Relaxed surfaces of In3AlAs4 (P-43m)

Miller indices refer to the conventional cell with roughly a = 6.1 Å. A slab's termination, or an adsorbate's site, needn't be the most stable one. Unless it was free, the lattice is the bulk crystal's, which may come from another functional.

A (100) slab with H added as an adsorbate (2 Al, 8 As, 1 H and 6 In atoms, net moment 1 μB), relaxed in r2SCAN+rVV10 with the first 11 atoms held:
17
Lattice="5.9717 0 0 0 5.9717 0 0 0 26.2833" pbc="T T F"
In 2.986 0 7.129
As 4.83 1.649 7.355
As 1.142 4.322 7.355
Al 0 0 8.898
In 2.986 2.986 8.859
As 1.451 1.413 10.334
As 4.521 4.558 10.334
In 2.986 0 11.929
In 0 2.986 11.854
As 4.558 1.451 13.449
As 1.413 4.521 13.449
In 3.11 3.091 14.914
Al 5.88 5.887 14.855
As 1.312 1.523 16.159
As 4.277 4.9 16.446
H 2.073 0.71 17.175
In 5.923 3.267 17.646

A (100) slab with H added as an adsorbate (2 Al, 8 As, 1 H and 6 In atoms, net moment 0.2 μB), relaxed in r2SCAN+rVV10 with the first 11 atoms held:
17
Lattice="5.9717 0 0 0 5.9717 0 0 0 26.2833" pbc="T T F"
In 2.986 0 7.129
As 4.83 1.649 7.355
As 1.142 4.322 7.355
Al 0 0 8.898
In 2.986 2.986 8.859
As 1.451 1.413 10.334
As 4.521 4.558 10.334
In 2.986 0 11.929
In 0 2.986 11.854
As 4.558 1.451 13.449
As 1.413 4.521 13.449
In 2.978 2.973 14.928
Al 5.965 5.971 14.882
As 1.548 1.26 16.346
As 4.409 4.692 16.335
In 0.069 3.052 17.566
H 0.214 3.166 19.287

A (100) slab with H added as an adsorbate (2 Al, 8 As, 1 H and 6 In atoms, net moment 0.1 μB), relaxed in r2SCAN+rVV10 with the first 11 atoms held:
17
Lattice="5.9717 0 0 0 5.9717 0 0 0 26.2833" pbc="T T F"
In 2.986 0 7.129
As 4.83 1.649 7.355
As 1.142 4.322 7.355
Al 0 0 8.898
In 2.986 2.986 8.859
As 1.451 1.413 10.334
As 4.521 4.558 10.334
In 2.986 0 11.929
In 0 2.986 11.854
As 4.558 1.451 13.449
As 1.413 4.521 13.449
In 3.082 3.093 14.935
Al 5.893 5.906 14.92
As 2.022 0.82 16.11
In 0.097 2.98 16.435
As 4.212 4.939 16.491
H 1.745 0.987 17.596

A (100) slab (2 Al, 8 As and 6 In atoms), relaxed in r2SCAN+rVV10 with the first 11 atoms held:
16
Lattice="5.9717 0 0 0 5.9717 0 0 0 26.2833" pbc="T T F"
In 2.986 0 7.129
As 4.83 1.649 7.355
As 1.142 4.322 7.355
Al 0 0 8.898
In 2.986 2.986 8.859
As 1.451 1.413 10.334
As 4.521 4.558 10.334
In 2.986 0 11.929
In 0 2.986 11.854
As 4.558 1.451 13.449
As 1.413 4.521 13.449
In 2.985 2.986 14.924
Al 0 5.97 14.883
As 1.644 1.143 16.426
As 4.324 4.829 16.425
In 5.967 2.985 16.651

A (331) slab (8 Al, 32 As and 24 In atoms), relaxed in r2SCAN+rVV10 with the first 24 atoms held:
64
Lattice="8.4452 0 0 4.2226 18.4059 0 0 0 25.7467" pbc="T T F"
As 8.445 18.364 11.28
As 2.203 9.266 11.399
As 6.242 9.266 11.399
As 4.223 18.322 11.459
In 2.111 1.453 11.727
In 6.334 1.453 11.727
Al 4.223 10.656 11.727
In 8.445 10.656 11.727
As 4.223 5.77 12.65
As 8.445 5.728 12.829
As 6.242 15.079 12.769
As 10.648 15.079 12.769
In 2.111 7.265 13.097
In 6.334 7.265 13.097
Al 4.223 16.468 13.097
In 8.445 16.468 13.097
As 4.223 11.583 14.02
As 2.019 2.485 14.139
As 6.426 2.485 14.139
As 8.445 11.541 14.199
In 4.223 3.875 14.467
Al 8.445 3.875 14.467
In 6.334 13.078 14.467
In 10.557 13.078 14.467
As 8.445 0.794 7.002
As 4.223 0.584 7.107
In 2.141 1.806 8.004
In 6.304 1.806 8.004
As 8.445 6.695 8.29
As 4.223 6.454 8.428
As 6.452 15.936 8.752
As 10.439 15.936 8.752
In 4.223 17.326 8.92
Al 8.445 17.355 8.972
In 2.142 7.71 9.325
In 6.303 7.71 9.325
As 8.445 12.359 9.78
As 4.223 12.27 9.9
As 2.198 3.47 10.038
As 6.247 3.47 10.038
In 8.445 4.9 10.238
Al 4.223 4.855 10.292
In 6.323 13.858 10.356
In 10.568 13.858 10.356
Al 8.445 9.409 15.293
As 4.223 17.4 15.407
As 2.255 8.56 15.511
As 6.19 8.56 15.511
As 8.445 17.355 15.599
In 2.112 0.476 15.892
In 6.334 0.476 15.892
In 2.071 6.273 16.605
In 6.374 6.273 16.605
In 4.223 10.57 16.647
Al 8.445 15.139 16.626
In 4.223 15.11 16.682
As 8.445 4.753 16.809
As 4.223 4.865 17.042
As 6.454 13.807 17.058
As 10.436 13.807 17.058
Al 4.223 2.598 17.974
In 8.445 2.464 18.121
As 2.263 1.269 18.468
As 6.183 1.269 18.468

A (331) slab (8 Al, 32 As and 24 In atoms), relaxed in r2SCAN+rVV10 with the first 24 atoms held:
64
Lattice="8.4452 0 0 4.2226 18.4059 0 0 0 25.7467" pbc="T T F"
As 8.445 18.364 11.28
As 2.203 9.266 11.399
As 6.242 9.266 11.399
As 4.223 18.322 11.459
In 2.111 1.453 11.727
In 6.334 1.453 11.727
Al 4.223 10.656 11.727
In 8.445 10.656 11.727
As 4.223 5.77 12.65
As 8.445 5.728 12.829
As 6.242 15.079 12.769
As 10.648 15.079 12.769
In 2.111 7.265 13.097
In 6.334 7.265 13.097
Al 4.223 16.468 13.097
In 8.445 16.468 13.097
As 4.223 11.583 14.02
As 2.019 2.485 14.139
As 6.426 2.485 14.139
As 8.445 11.541 14.199
In 4.223 3.875 14.467
Al 8.445 3.875 14.467
In 6.334 13.078 14.467
In 10.557 13.078 14.467
As 8.445 0.811 6.991
As 4.223 0.579 7.106
In 2.144 1.81 8.004
In 6.301 1.81 8.004
As 8.445 6.695 8.289
As 4.223 6.455 8.424
As 6.44 15.96 8.838
As 10.451 15.96 8.838
In 4.223 17.348 8.906
Al 8.445 17.354 8.975
In 2.142 7.711 9.325
In 6.303 7.711 9.325
As 8.445 12.359 9.782
As 4.223 12.285 9.929
As 2.199 3.471 10.039
As 6.246 3.471 10.039
In 8.445 4.901 10.236
Al 4.223 4.858 10.289
In 6.334 13.808 10.369
In 10.556 13.808 10.369
Al 8.445 9.41 15.293
As 4.223 17.404 15.408
As 2.254 8.56 15.513
As 6.191 8.56 15.513
As 8.445 17.36 15.597
In 2.11 0.479 15.895
In 6.335 0.479 15.895
In 2.071 6.272 16.603
In 6.375 6.272 16.603
In 4.223 10.569 16.642
Al 8.445 15.143 16.623
In 4.223 15.115 16.683
As 8.445 4.751 16.81
As 4.223 4.865 17.042
As 6.454 13.81 17.057
As 10.436 13.81 17.057
Al 4.223 2.602 17.979
In 8.445 2.464 18.127
As 2.265 1.271 18.473
As 6.18 1.271 18.473
